Relaxed structures from a DFT study of these cases:
- Sn on Ga's site near the interface of amorphous SiO2 on amorphous InGaZnO4 (model 2)
- Sn on Ga's site with added H near the interface of amorphous SiO2 on amorphous InGaZnO4 (model 2)

They can include metastable forms and reference structures, such as a clean host or a free molecule. Learned potentials proposed many of the starting structures, and made any amorphous part.

A periodic cell (Ga19In20O150Si35SnZn20, charge +1), relaxed in HSE06:
245
Lattice="11 0 0 0 11 0 0 0 26.7144" pbc="T T T"
In 8.319 5.659 0.04
O 6.916 1.386 0.136
In 10.973 9.027 0.061
O 3.525 9.06 0.113
Zn 8.971 1.124 0.181
O 7.192 3.88 0.54
Zn 10.673 3.481 0.598
O 6.728 6.863 0.733
Zn 5.837 0.071 0.925
O 6.789 9.42 0.913
O 9.713 10.538 0.971
Ga 2.525 10.516 1.065
Zn 2.673 7.571 1.212
O 9.777 7.85 1.352
O 9.466 2.373 1.741
Zn 2.299 2.592 1.679
O 3.978 6.276 1.718
O 4.19 0.029 1.798
O 1.455 9.171 1.799
O 0.94 4.081 2.002
O 1.579 0.864 2.087
O 9.036 5.319 2.052
Zn 10.727 6.49 2.274
In 8.498 9.224 2.258
Zn 10.506 0.747 2.401
In 7.883 3.421 2.594
In 5.745 6.675 2.584
O 1.488 6.815 2.932
O 3.45 3.343 2.968
In 2.869 5.28 3.206
O 6.57 2.037 3.405
O 7.46 7.653 3.466
Ga 4.516 10.278 3.477
O 8.903 10.813 3.537
O 6.756 5.089 3.64
Ga 1.597 8.568 3.619
O 3.489 8.78 3.748
In 0.095 3.628 3.821
Ga 8.498 5.992 3.788
O 6.31 10.195 3.761
Zn 4.758 2.415 3.99
Zn 1.874 0.738 4.09
O 0.196 1.657 4.253
Ga 7.322 0.66 4.411
O 9.161 4.041 4.366
O 4.434 6.292 4.431
O 10.069 6.694 4.408
O 3.773 0.643 4.498
O 0.87 9.993 4.589
Zn 10.083 0.149 5.124
O 1.541 4.649 5.099
Zn 6.839 8.699 5.117
Ga 5.739 5.178 5.313
Ga 3.681 7.74 5.468
O 1.746 7.787 5.541
O 8.589 1.34 5.63
O 4.558 3.694 5.572
O 4.994 9.026 5.991
In 0.225 6.359 6.105
O 6.125 0.904 6.204
Ga 2.781 3.689 6.174
O 6.611 6.723 6.178
O 8.236 9.566 6.157
In 9.023 3.236 6.367
O 7.061 4.234 6.368
Ga 1.059 9.493 6.445
In 4.226 0.08 6.514
O 2.506 1.87 6.554
O 0.004 0.014 6.896
Zn 6.134 2.666 7.066
O 9.527 5.307 7.104
O 3.9 6.734 7.062
Zn 7.833 0.37 7.27
Ga 7.704 5.764 7.346
O 2.647 9.863 7.283
Ga 0.887 1.502 7.444
O 10.858 3.013 7.39
Zn 5.522 7.752 7.504
O 10.824 8.364 7.452
Ga 9.008 8.817 7.6
O 2.707 4.218 7.926
O 8.034 2.266 8.088
O 0.999 6.17 8.193
Ga 2.912 6.022 8.401
O 8.175 7.362 8.383
O 4.343 0.512 8.61
Zn 10.931 4.557 8.564
Zn 3.245 2.479 8.707
O 5.21 2.981 8.684
O 8.362 10.098 8.823
O 7.144 5.189 9.113
O 5.386 8.67 9.124
O 1.566 1.512 9.182
Ga 0.594 7.863 9.234
In 3.522 9.648 9.189
O 2.517 7.756 9.592
Ga 8.494 2.807 9.758
Ga 8.678 6.19 9.849
O 4.15 5.786 9.852
Sn 5.571 4.348 10.084
O 9.5 4.431 10.118
O 0.438 9.63 10.054
Zn 9.738 10.62 10.117
O 9.763 1.578 10.349
O 10.273 7.131 10.272
In 7.047 8.968 10.263
In 5.18 1.27 10.352
Ga 0.53 2.024 10.584
O 6.941 2.745 10.812
O 3.976 2.992 10.797
O 1.019 3.784 10.958
O 3.529 10.595 11.109
Ga 3.677 7.092 11.18
O 7.821 7.125 11.206
O 6.248 10.751 11.177
O 8.684 9.691 11.601
Ga 2.706 3.931 11.698
In 1.544 10.138 11.721
Zn 10.54 4.691 11.942
O 5.759 4.859 12.023
O 5.236 7.924 11.978
O 0.93 1.116 12.127
O 2.929 5.704 12.278
In 9.653 7.943 12.269
O 2.629 8.274 12.279
Zn 6.921 3.447 12.748
In 7.471 0.051 12.751
O 10.745 6.313 12.882
In 6.676 6.519 12.853
In 4.256 9.6 12.877
Zn 1.454 6.999 13.211
O 0.281 9.117 13.28
O 2.699 3.386 13.444
O 6.26 1.839 13.487
O 10.363 3.448 13.639
O 8.13 4.749 13.567
O 2.454 10.478 13.825
O 8.951 0.619 13.923
In 0.993 2.136 13.905
O 8.145 7.67 13.879
O 5.686 10.518 14.098
In 3.559 5.078 14.255
O 5.313 6.265 14.491
Si 1.126 9.846 14.481
Si 9.208 4.089 14.613
Si 5.657 1.032 14.766
O 0.195 0.071 15.031
O 2.237 6.483 15.075
O 4.2 1.532 15.235
Si 9.565 10.954 15.23
Si 8.17 8.113 15.438
O 8.327 3.018 15.461
O 9.037 9.46 15.483
O 4.029 8.277 15.627
O 1.696 2.483 15.732
O 1.418 8.865 15.717
O 9.904 4.991 15.784
Si 5.307 7.284 15.779
O 6.599 8.215 15.863
O 6.645 1.12 16.046
Si 2.529 7.755 16.053
Si 3.214 2.427 16.15
O 3.941 3.989 16.156
Si 8.017 1.849 16.525
O 8.799 7.146 16.532
O 9.233 0.797 16.551
O 5.083 6.266 17.011
Si 9.438 5.797 17.114
Si 4.683 4.763 17.445
O 2.547 7.514 17.627
O 3.212 1.951 17.674
O 5.975 3.938 17.84
O 7.951 2.383 18.037
O 8.34 4.997 17.977
O 10.606 6.204 18.147
O 0.791 0.782 18.399
Si 7.425 3.809 18.553
O 3.66 4.808 18.659
Si 2.058 1.766 18.79
Si 2.598 7.915 19.196
O 9.902 9.778 19.232
O 1.436 3.178 19.261
O 3.017 9.45 19.438
Si 10.888 0.052 19.548
Si 10.884 6.554 19.714
O 1.164 7.525 19.794
O 2.931 1.069 19.962
O 3.68 7.037 19.987
O 7.354 3.828 20.152
Si 3.808 5.448 20.151
O 9.952 1.136 20.323
O 9.716 7.436 20.42
O 0.135 5.141 20.481
Si 2.587 10.593 20.513
Si 9.317 8.998 20.577
O 0.99 10.506 20.612
Si 1.272 3.992 20.651
O 5.261 5.228 20.732
O 7.726 9.054 20.931
O 2.655 4.754 21.028
Si 6.487 4.433 21.38
Si 9.408 0.596 21.761
O 0.996 2.877 21.783
O 9.842 9.989 21.804
O 7.79 0.536 21.862
O 3.218 10.451 21.96
O 7.346 5.471 22.227
Si 7.271 10.01 22.192
O 5.861 3.242 22.261
O 5.682 9.874 22.285
O 10.037 1.528 22.911
Si 4.428 10.588 22.993
Si 0.455 2.271 23.168
O 4.873 1.087 23.368
O 9.602 4.979 23.4
O 8.807 7.392 23.361
Si 8.247 5.873 23.499
Si 5.29 2.613 23.61
O 7.867 9.728 23.683
O 1.366 1.218 24.013
O 3.931 3.34 24.17
O 0.454 3.477 24.225
O 0.916 6 24.29
O 3.932 9.884 24.346
Si 8.871 8.652 24.373
Si 10.756 4.888 24.496
O 6.43 2.796 24.758
O 3.2 7.341 24.791
O 10.306 9.147 24.841
O 7.51 5.619 24.882
Si 2.044 6.369 25.386
Si 4.005 8.637 25.351
O 5.577 8.272 25.463
Si 1.177 1.264 25.634
Si 3.436 3.513 25.693
O 8.162 8.169 25.779
O 2.755 4.958 25.899
O 10.193 4.894 26.038
O 10.754 1.812 26.172
O 2.338 2.373 26.237
O 1.519 10.808 26.235
Si 6.315 2.849 26.373
Si 6.748 8.206 26.538
O 1.303 7.136 26.598
O 4.716 3.145 26.66

A periodic cell (Ga19In20O150Si35SnZn20, charge +1), relaxed in HSE06:
245
Lattice="11 0 0 0 11 0 0 0 26.7144" pbc="T T T"
In 8.33 5.651 0.039
O 6.933 1.378 0.13
O 3.537 9.047 0.117
In 10.985 9.017 0.062
Zn 8.989 1.117 0.18
O 7.211 3.868 0.539
Zn 10.691 3.475 0.599
O 6.735 6.849 0.734
Zn 5.851 0.062 0.912
O 6.799 9.408 0.913
O 9.725 10.529 0.973
Ga 2.539 10.504 1.065
Zn 2.686 7.558 1.211
O 9.79 7.842 1.356
O 9.488 2.363 1.746
Zn 2.321 2.577 1.675
O 3.989 6.261 1.716
O 4.207 0.019 1.793
O 1.467 9.16 1.8
O 0.963 4.068 2.006
O 1.597 0.852 2.092
O 9.05 5.307 2.054
Zn 10.739 6.48 2.274
In 8.508 9.216 2.257
Zn 10.525 0.734 2.402
In 7.902 3.408 2.593
In 5.756 6.654 2.585
O 1.5 6.802 2.932
O 3.468 3.326 2.97
In 2.879 5.264 3.199
O 6.594 2.023 3.41
O 7.472 7.635 3.462
Ga 4.537 10.263 3.469
O 8.921 10.803 3.538
O 6.774 5.071 3.642
Ga 1.609 8.555 3.618
O 3.503 8.767 3.745
In 0.112 3.61 3.822
Ga 8.511 5.977 3.789
O 6.33 10.185 3.757
Zn 4.781 2.399 3.989
Zn 1.895 0.726 4.095
O 0.214 1.641 4.261
Ga 7.346 0.646 4.412
O 9.18 4.023 4.372
O 4.445 6.269 4.43
O 10.082 6.676 4.412
O 3.796 0.626 4.495
O 0.882 9.979 4.59
Zn 10.102 0.127 5.127
O 1.561 4.634 5.106
Zn 6.86 8.681 5.106
Ga 5.756 5.151 5.312
Ga 3.699 7.728 5.458
O 1.756 7.77 5.539
O 8.611 1.319 5.643
O 4.588 3.668 5.571
O 5.021 9.011 5.975
In 0.238 6.333 6.104
O 8.269 9.529 6.14
O 6.154 0.884 6.218
Ga 2.811 3.678 6.168
O 6.616 6.691 6.18
In 9.056 3.215 6.376
O 7.075 4.199 6.38
Ga 1.066 9.472 6.443
In 4.26 0.051 6.502
O 2.527 1.863 6.544
O 0.023 -0.001 6.905
Zn 6.199 2.626 7.11
O 9.538 5.28 7.11
O 3.915 6.749 7.061
Zn 7.863 0.338 7.275
Ga 7.714 5.732 7.345
O 2.664 9.852 7.259
Ga 0.913 1.489 7.441
O 10.901 3.012 7.392
Zn 5.546 7.758 7.505
O 10.833 8.34 7.456
Ga 9 8.773 7.6
O 2.871 4.201 7.927
O 8.08 2.248 8.11
O 1.012 6.118 8.178
Ga 2.909 6.029 8.376
O 8.167 7.318 8.372
O 4.347 0.524 8.595
Zn 10.903 4.541 8.595
Zn 3.308 2.422 8.666
O 5.373 2.875 8.815
O 8.352 10.069 8.806
O 7.134 5.155 9.122
O 5.39 8.711 9.106
O 1.626 1.496 9.165
Ga 0.602 7.844 9.232
In 3.498 9.651 9.172
O 2.512 7.747 9.573
Ga 8.552 2.716 9.8
O 4.138 5.839 9.832
Ga 8.668 6.174 9.859
Sn 5.491 4.416 10.03
Zn 9.801 10.563 10.029
O 9.481 4.4 10.14
O 0.497 9.608 10.052
O 10.262 7.127 10.243
O 9.875 1.511 10.277
In 7.005 8.963 10.336
In 5.133 1.218 10.41
Ga 0.605 2.021 10.567
O 3.982 3.023 10.8
O 1.028 3.804 10.92
O 7.242 2.279 11.07
O 3.508 10.637 11.065
Ga 3.675 7.119 11.191
O 7.833 7.135 11.207
O 6.112 10.655 11.324
O 8.699 9.756 11.54
Ga 2.696 3.949 11.708
In 1.56 10.155 11.748
Zn 10.556 4.701 11.947
O 5.897 4.793 11.918
O 5.27 7.898 11.933
O 0.96 1.144 12.127
O 2.969 5.716 12.278
In 9.639 7.983 12.261
O 2.681 8.318 12.275
In 7.643 0.476 12.403
Zn 6.943 3.413 12.796
O 10.767 6.35 12.831
In 4.362 9.664 12.812
In 6.688 6.492 12.853
Zn 1.445 7.09 13.216
O 0.305 9.091 13.302
O 2.646 3.415 13.45
O 6.208 1.819 13.502
O 10.359 3.485 13.641
O 8.118 4.773 13.564
O 8.981 0.717 13.84
O 2.441 10.507 13.8
In 0.965 2.132 13.925
O 8.17 7.63 13.861
O 5.568 10.483 14.221
In 3.477 5.099 14.301
O 5.281 6.247 14.462
Si 1.136 9.878 14.489
Si 9.197 4.12 14.613
Si 5.625 0.991 14.784
O 0.172 0.098 14.988
Si 9.529 0.005 15.147
O 2.184 6.539 15.078
O 4.186 1.577 15.249
O 8.297 3.047 15.433
Si 8.178 8.137 15.399
O 8.986 9.518 15.376
O 4.032 8.261 15.65
O 1.67 2.501 15.748
O 9.877 5.023 15.787
Si 5.304 7.265 15.761
O 6.612 8.168 15.837
O 1.442 8.938 15.753
O 6.622 1.149 16.06
Si 2.524 7.792 16.071
Si 3.19 2.437 16.164
O 3.888 4.015 16.176
O 9.213 0.826 16.488
Si 7.997 1.877 16.504
O 8.878 7.24 16.518
O 5.093 6.251 16.999
Si 9.415 5.848 17.109
Si 4.665 4.765 17.454
O 2.532 7.519 17.641
O 3.192 1.962 17.688
O 5.941 3.91 17.842
O 8.255 5.08 17.928
O 7.987 2.44 18.009
O 10.576 6.185 18.174
O 0.775 0.792 18.417
Si 7.41 3.847 18.525
O 3.654 4.829 18.678
Si 2.043 1.775 18.805
Si 2.583 7.92 19.209
O 9.895 9.78 19.247
O 1.425 3.189 19.275
O 2.995 9.457 19.45
Si 10.876 0.058 19.565
Si 10.869 6.551 19.732
O 1.148 7.524 19.804
O 2.917 1.077 19.977
O 3.666 7.05 20.009
O 7.354 3.867 20.127
Si 3.8 5.461 20.171
O 9.934 1.137 20.342
O 9.704 7.436 20.438
O 0.126 5.144 20.508
Si 2.574 10.601 20.526
Si 9.309 8.999 20.59
O 0.978 10.519 20.633
Si 1.266 3.999 20.667
O 5.252 5.242 20.758
O 7.719 9.056 20.942
O 2.648 4.761 21.045
Si 6.492 4.442 21.372
Si 9.401 0.594 21.781
O 0.992 2.877 21.793
O 9.833 9.986 21.822
O 7.783 0.535 21.891
O 3.212 10.454 21.971
O 7.357 5.47 22.227
Si 7.266 10.005 22.207
O 5.883 3.237 22.252
O 5.677 9.867 22.295
O 10.038 1.523 22.93
Si 4.427 10.588 22.999
Si 0.458 2.265 23.177
O 4.88 1.087 23.367
O 9.611 4.968 23.406
O 8.823 7.382 23.368
Si 8.257 5.865 23.5
Si 5.307 2.612 23.601
O 7.86 9.711 23.697
O 1.375 1.211 24.015
O 3.951 3.343 24.165
O 0.465 3.469 24.238
O 0.926 5.993 24.29
Si 8.878 8.643 24.378
O 3.937 9.887 24.356
Si 10.766 4.881 24.5
O 6.446 2.79 24.751
O 3.21 7.337 24.789
O 10.31 9.146 24.846
O 7.518 5.61 24.883
Si 2.056 6.362 25.383
Si 4.016 8.632 25.352
O 5.587 8.264 25.462
Si 1.194 1.257 25.636
Si 3.454 3.509 25.688
O 8.174 8.152 25.786
O 2.768 4.952 25.897
O 10.206 4.889 26.044
O 10.773 1.804 26.18
O 2.357 2.365 26.235
O 1.534 10.8 26.237
Si 6.332 2.841 26.367
Si 6.756 8.193 26.539
O 1.315 7.128 26.596
O 4.734 3.14 26.655

A periodic cell (Ga19In20O150Si35SnZn20, net moment 1 μB), relaxed in HSE06:
245
Lattice="11 0 0 0 11 0 0 0 26.7144" pbc="T T T"
O 6.913 1.385 0.116
In 8.324 5.671 0.056
In 10.967 9.02 0.064
O 3.511 9.05 0.105
Zn 8.969 1.116 0.18
O 7.19 3.883 0.527
Zn 10.664 3.477 0.604
O 6.718 6.869 0.728
O 6.786 9.429 0.906
Zn 5.846 0.089 0.953
O 9.71 10.529 0.968
Ga 2.518 10.512 1.065
Zn 2.659 7.561 1.215
O 9.755 7.832 1.331
O 9.448 2.362 1.724
Zn 2.288 2.584 1.694
O 3.971 6.269 1.709
O 4.185 0.02 1.789
O 1.44 9.167 1.788
O 0.931 4.062 2.002
O 1.575 0.856 2.084
O 9.027 5.309 2.05
Zn 10.705 6.5 2.305
In 8.489 9.216 2.263
Zn 10.494 0.746 2.41
In 7.873 3.413 2.592
In 5.732 6.675 2.586
O 3.476 3.35 2.932
O 1.484 6.816 2.915
In 2.864 5.276 3.21
O 6.56 2.016 3.377
O 7.455 7.644 3.462
Ga 4.51 10.27 3.473
O 8.894 10.808 3.532
O 6.74 5.081 3.634
Ga 1.59 8.566 3.618
O 3.481 8.773 3.73
O 6.306 10.186 3.745
In 0.089 3.634 3.838
Ga 8.481 5.976 3.796
Zn 4.754 2.412 3.983
Zn 1.863 0.739 4.104
O 0.176 1.651 4.231
Ga 7.306 0.655 4.416
O 9.142 4.039 4.359
O 4.427 6.292 4.427
O 10.064 6.686 4.39
O 3.769 0.641 4.482
O 0.857 9.993 4.581
Zn 10.067 0.144 5.127
O 1.552 4.649 5.082
Zn 6.833 8.692 5.119
Ga 5.728 5.175 5.315
Ga 3.672 7.738 5.466
O 1.739 7.787 5.525
O 8.581 1.343 5.623
O 4.552 3.686 5.561
O 4.986 9.025 5.977
In 0.214 6.362 6.106
O 6.122 0.903 6.183
Ga 2.776 3.679 6.171
O 6.605 6.724 6.175
O 8.233 9.566 6.151
In 9.012 3.238 6.37
O 7.048 4.234 6.368
Ga 1.044 9.492 6.442
In 4.216 0.084 6.504
O 2.482 1.858 6.515
O 10.992 0.014 6.894
Zn 6.126 2.661 7.067
O 9.514 5.308 7.098
O 3.895 6.727 7.056
Zn 7.826 0.373 7.272
O 2.638 9.858 7.265
Ga 0.88 1.502 7.439
O 10.857 3.019 7.372
Ga 7.693 5.765 7.352
O 10.815 8.357 7.443
Zn 5.511 7.754 7.504
Ga 8.997 8.819 7.602
O 2.708 4.207 7.922
O 8.029 2.266 8.088
O 0.996 6.164 8.188
Ga 2.91 6.014 8.401
O 8.167 7.365 8.389
O 4.335 0.517 8.592
Zn 10.923 4.555 8.561
Zn 3.247 2.484 8.729
O 5.214 2.979 8.688
O 8.349 10.103 8.823
O 7.146 5.186 9.12
O 5.374 8.678 9.12
O 1.561 1.518 9.175
Ga 0.593 7.858 9.231
In 3.504 9.653 9.177
O 2.515 7.748 9.588
Ga 8.493 2.806 9.762
O 4.154 5.785 9.849
Ga 8.68 6.187 9.852
O 0.437 9.626 10.049
Sn 5.571 4.345 10.096
O 9.504 4.428 10.121
Zn 9.737 10.617 10.111
O 9.761 1.574 10.347
O 10.278 7.123 10.276
In 7.034 8.96 10.275
In 5.176 1.254 10.351
Ga 0.528 2.024 10.585
O 6.945 2.744 10.825
O 3.97 2.995 10.796
O 1.017 3.782 10.971
O 3.517 10.624 11.089
Ga 3.681 7.103 11.168
O 7.833 7.119 11.218
O 6.21 10.72 11.232
O 8.692 9.695 11.607
Ga 2.707 3.943 11.698
In 1.544 10.138 11.719
Zn 10.544 4.704 11.938
O 5.249 7.921 11.97
O 0.926 1.116 12.13
O 5.746 4.855 12.05
O 2.927 5.72 12.274
In 9.662 7.945 12.268
O 2.649 8.295 12.274
In 7.489 0.051 12.763
Zn 6.925 3.446 12.753
In 4.296 9.64 12.827
O 10.755 6.319 12.895
In 6.682 6.521 12.859
Zn 1.465 7.022 13.204
O 0.303 9.113 13.303
O 2.714 3.399 13.45
O 6.286 1.839 13.518
O 10.37 3.452 13.65
O 8.13 4.75 13.59
O 2.475 10.493 13.828
O 8.966 0.626 13.945
In 1.008 2.148 13.898
O 8.153 7.675 13.895
O 5.699 10.514 14.13
In 3.588 5.099 14.234
O 5.332 6.287 14.514
Si 1.155 9.857 14.489
Si 9.216 4.087 14.621
Si 5.676 1.028 14.786
O 0.216 0.073 15.048
O 2.264 6.5 15.075
Si 9.587 10.957 15.244
O 4.219 1.538 15.251
O 8.341 3.018 15.48
Si 8.19 8.119 15.45
O 9.055 9.466 15.503
O 1.705 2.486 15.734
O 4.055 8.286 15.692
O 1.451 8.886 15.737
O 9.913 4.984 15.799
Si 5.33 7.292 15.81
O 6.627 8.216 15.906
O 6.656 1.119 16.076
Si 3.224 2.439 16.147
Si 2.548 7.761 16.064
O 3.951 3.999 16.159
Si 8.033 1.847 16.538
O 8.837 7.158 16.543
O 9.251 0.796 16.571
O 5.117 6.261 17.037
Si 9.445 5.796 17.121
Si 4.693 4.76 17.449
O 2.532 7.494 17.64
O 3.218 1.963 17.675
O 5.972 3.92 17.862
O 8.327 5.011 17.978
O 7.972 2.389 18.05
O 10.611 6.183 18.167
O 0.795 0.782 18.395
Si 7.431 3.811 18.557
O 3.662 4.809 18.66
Si 2.061 1.769 18.782
Si 2.593 7.907 19.201
O 9.907 9.772 19.228
O 1.434 3.177 19.261
O 3.012 9.444 19.438
Si 10.889 0.051 19.54
Si 10.886 6.546 19.728
O 1.162 7.523 19.813
O 2.932 1.066 19.954
O 3.676 7.034 19.999
O 7.368 3.836 20.159
Si 3.811 5.445 20.151
O 9.949 1.133 20.313
O 9.714 7.431 20.426
O 0.141 5.137 20.501
Si 2.586 10.593 20.507
Si 9.318 8.995 20.573
O 0.99 10.509 20.608
Si 1.277 3.985 20.655
O 5.267 5.231 20.729
O 7.727 9.054 20.923
O 2.663 4.744 21.03
Si 6.488 4.433 21.381
O 7.787 0.536 21.846
Si 9.406 0.595 21.751
O 1.002 2.863 21.779
O 9.841 9.989 21.798
O 3.219 10.453 21.953
O 5.855 3.237 22.25
O 7.336 5.47 22.24
Si 7.27 10.01 22.184
O 5.68 9.872 22.276
O 10.031 1.529 22.9
Si 4.428 10.584 22.99
Si 0.453 2.265 23.165
O 4.878 1.082 23.361
O 9.6 4.985 23.396
O 8.798 7.397 23.355
Si 8.245 5.877 23.506
Si 5.288 2.612 23.604
O 7.869 9.735 23.672
O 1.36 1.211 24.007
O 3.927 3.335 24.158
O 0.45 3.477 24.212
O 0.916 5.995 24.278
O 3.927 9.879 24.337
Si 8.867 8.657 24.37
Si 10.753 4.887 24.494
O 6.431 2.802 24.744
O 3.2 7.338 24.774
O 10.304 9.144 24.836
O 7.517 5.626 24.892
Si 3.999 8.634 25.348
Si 2.044 6.368 25.375
O 5.572 8.274 25.456
Si 1.174 1.261 25.632
Si 3.433 3.508 25.685
O 8.15 8.181 25.77
O 2.755 4.956 25.882
O 10.192 4.889 26.032
O 10.75 1.811 26.159
O 2.335 2.37 26.222
O 1.519 10.805 26.228
Si 6.317 2.85 26.363
Si 6.739 8.213 26.537
O 4.717 3.142 26.642
O 1.302 7.137 26.58

A periodic cell (Ga19HIn20O150Si35SnZn20, charge +2), relaxed in r2SCAN:
246
Lattice="11 0 0 0 11 0 0 0 26.7144" pbc="T T T"
In 10.976 9.022 0.022
In 8.391 5.771 0.064
Zn 8.996 1.153 0.198
O 6.968 1.443 0.183
O 3.525 9.04 0.153
O 7.241 3.943 0.539
Zn 10.719 3.499 0.58
O 6.717 6.9 0.732
O 6.765 9.467 0.89
Zn 5.855 0.144 0.955
O 9.71 10.536 0.958
Ga 2.527 10.496 1.066
Zn 2.652 7.552 1.218
O 9.733 7.801 1.271
Zn 2.338 2.556 1.654
O 3.947 6.239 1.7
O 4.182 0.069 1.793
O 9.562 2.402 1.817
O 1.425 9.166 1.802
O 1.013 4.093 1.978
O 1.56 0.851 2.097
O 9.084 5.326 2.087
In 8.484 9.226 2.214
Zn 10.727 6.516 2.261
Zn 10.53 0.701 2.393
In 7.897 3.442 2.567
In 5.721 6.67 2.56
O 3.453 3.287 2.99
O 1.464 6.812 2.951
In 2.83 5.233 3.177
O 6.59 2.031 3.365
O 7.462 7.657 3.434
Ga 4.522 10.277 3.456
O 8.938 10.8 3.536
O 6.761 5.084 3.613
Ga 1.579 8.571 3.615
In 0.057 3.593 3.737
O 3.488 8.773 3.725
O 6.329 10.21 3.704
Ga 8.505 6.003 3.812
Zn 4.792 2.385 3.977
Zn 1.901 0.751 4.079
Ga 7.348 0.672 4.388
O 0.254 1.675 4.353
O 9.168 4.069 4.403
O 4.423 6.266 4.434
O 10.042 6.772 4.449
O 3.779 0.632 4.499
O 0.87 10.001 4.594
Zn 6.877 8.726 5.023
Zn 10.121 0.161 5.117
O 1.537 4.626 5.094
Ga 5.761 5.149 5.272
Ga 3.682 7.736 5.43
O 8.622 1.328 5.624
O 4.588 3.663 5.573
O 1.752 7.786 5.552
O 5.021 9.042 5.935
O 6.144 0.927 6.128
Ga 2.801 3.68 6.147
In 0.236 6.317 6.09
O 6.681 6.702 6.099
O 8.174 9.573 6.185
In 9.072 3.211 6.387
O 7.069 4.21 6.36
Ga 1.047 9.475 6.44
In 4.252 0.09 6.517
O 2.6 1.869 6.657
O 0 -0.001 6.925
Zn 6.11 2.663 7.028
O 3.936 6.836 7.088
O 9.547 5.272 7.152
Zn 7.806 0.368 7.251
Ga 7.716 5.732 7.325
Zn 5.632 7.804 7.331
O 2.626 9.9 7.289
O 10.807 8.343 7.445
Ga 0.935 1.461 7.459
O 10.902 2.979 7.477
Ga 8.996 8.794 7.583
O 2.771 4.293 7.889
O 8.016 2.242 8.08
O 1.008 6.168 8.211
Ga 2.936 6.079 8.395
O 8.142 7.345 8.375
O 4.762 0.081 8.584
Zn 10.951 4.55 8.616
O 5.17 2.844 8.681
Zn 3.176 2.632 8.774
O 8.357 10.072 8.836
O 7.123 5.149 9.095
O 1.661 1.452 9.206
Ga 0.567 7.833 9.223
O 5.421 8.322 9.192
In 3.431 9.606 9.187
H 5.221 7.415 9.519
O 2.521 7.719 9.626
Ga 8.494 2.77 9.75
O 4.251 5.856 9.836
Ga 8.657 6.156 9.846
O 0.485 9.614 10.019
Sn 5.57 4.277 10.087
O 9.477 4.406 10.142
Zn 9.783 10.599 10.09
In 5.164 1.18 10.302
O 9.786 1.546 10.304
O 10.243 7.123 10.268
In 7.145 8.975 10.295
Ga 0.548 1.996 10.561
O 6.93 2.681 10.808
O 3.937 2.977 10.771
O 1.009 3.777 10.894
O 3.519 10.583 11.084
O 7.801 7.106 11.2
O 6.215 10.652 11.23
Ga 3.623 7.04 11.27
O 8.747 9.706 11.615
Ga 2.666 3.88 11.722
In 1.529 10.123 11.747
Zn 10.52 4.656 11.938
O 5.734 4.806 12.027
O 5.209 7.879 11.982
O 0.925 1.11 12.118
O 2.883 5.654 12.292
In 9.653 7.915 12.293
O 2.608 8.256 12.323
In 7.48 0.054 12.772
Zn 6.917 3.413 12.76
O 10.743 6.273 12.887
In 6.67 6.47 12.865
In 4.273 9.586 12.894
Zn 1.421 6.994 13.283
O 0.272 9.09 13.309
O 6.227 1.818 13.481
O 2.674 3.33 13.455
O 8.13 4.761 13.506
O 10.356 3.456 13.633
O 2.447 10.475 13.827
O 9 0.712 13.866
In 0.95 2.094 13.934
O 8.136 7.661 13.868
O 5.698 10.496 14.137
In 3.529 5.032 14.289
O 5.292 6.229 14.489
Si 1.125 9.836 14.503
Si 9.193 4.116 14.592
Si 5.642 1.024 14.787
O 0.193 0.074 15.027
O 2.213 6.465 15.104
Si 9.551 0.014 15.194
O 4.174 1.503 15.25
O 8.272 3.06 15.418
Si 8.161 8.142 15.422
O 8.936 9.547 15.4
O 4.019 8.258 15.616
O 1.413 8.861 15.741
O 1.667 2.477 15.755
O 9.869 5.026 15.765
Si 5.292 7.253 15.78
O 6.594 8.171 15.866
O 6.641 1.148 16.056
Si 2.523 7.744 16.081
Si 3.187 2.399 16.174
O 3.919 3.962 16.172
O 9.242 0.866 16.514
Si 8.011 1.904 16.518
O 8.895 7.247 16.513
O 5.057 6.243 17.015
Si 9.418 5.844 17.103
Si 4.647 4.746 17.471
O 3.189 1.924 17.696
O 2.553 7.521 17.655
O 5.929 3.911 17.887
O 8.237 5.094 17.909
O 7.988 2.46 18.02
O 10.582 6.171 18.166
O 0.758 0.766 18.411
Si 7.411 3.865 18.55
O 3.603 4.81 18.666
Si 2.021 1.756 18.81
Si 2.578 7.913 19.235
O 9.863 9.765 19.247
O 1.398 3.176 19.258
O 2.997 9.448 19.488
Si 10.852 0.04 19.566
Si 10.854 6.542 19.735
O 1.129 7.524 19.805
O 2.889 1.074 19.995
O 3.65 7.023 20.027
O 7.393 3.888 20.152
Si 3.777 5.43 20.171
O 9.918 1.129 20.343
O 9.673 7.418 20.432
O 0.108 5.133 20.51
Si 9.274 8.983 20.595
O 0.951 10.496 20.637
Si 2.549 10.598 20.555
Si 1.242 3.976 20.662
O 5.244 5.197 20.719
O 7.68 9.044 20.946
O 2.632 4.726 21.051
Si 6.49 4.445 21.385
Si 9.371 0.586 21.782
O 0.963 2.846 21.781
O 9.801 9.974 21.827
O 7.748 0.536 21.871
O 3.165 10.482 22.013
Si 7.217 10.011 22.199
O 5.889 3.232 22.261
O 7.311 5.498 22.256
O 5.626 9.871 22.299
O 10.009 1.508 22.941
Si 4.394 10.606 23.028
Si 0.434 2.252 23.175
O 4.879 1.096 23.403
O 9.591 4.979 23.399
O 8.812 7.406 23.361
Si 8.242 5.888 23.513
Si 5.314 2.623 23.62
O 7.814 9.732 23.694
O 1.362 1.205 24.019
O 3.957 3.364 24.182
O 0.449 3.466 24.23
O 0.917 5.999 24.279
Si 8.855 8.679 24.36
O 3.893 9.918 24.394
Si 10.755 4.885 24.486
O 6.458 2.815 24.768
O 3.184 7.349 24.81
O 10.293 9.194 24.812
O 7.532 5.646 24.917
Si 2.032 6.363 25.39
O 5.564 8.283 25.442
Si 3.989 8.647 25.368
Si 1.189 1.253 25.638
Si 3.457 3.521 25.706
O 8.157 8.197 25.78
O 2.736 4.951 25.917
O 10.218 4.902 26.044
O 10.773 1.814 26.2
O 2.37 2.351 26.245
O 1.516 10.789 26.241
Si 6.355 2.902 26.383
Si 6.729 8.24 26.523
O 1.278 7.13 26.606
O 4.746 3.177 26.68
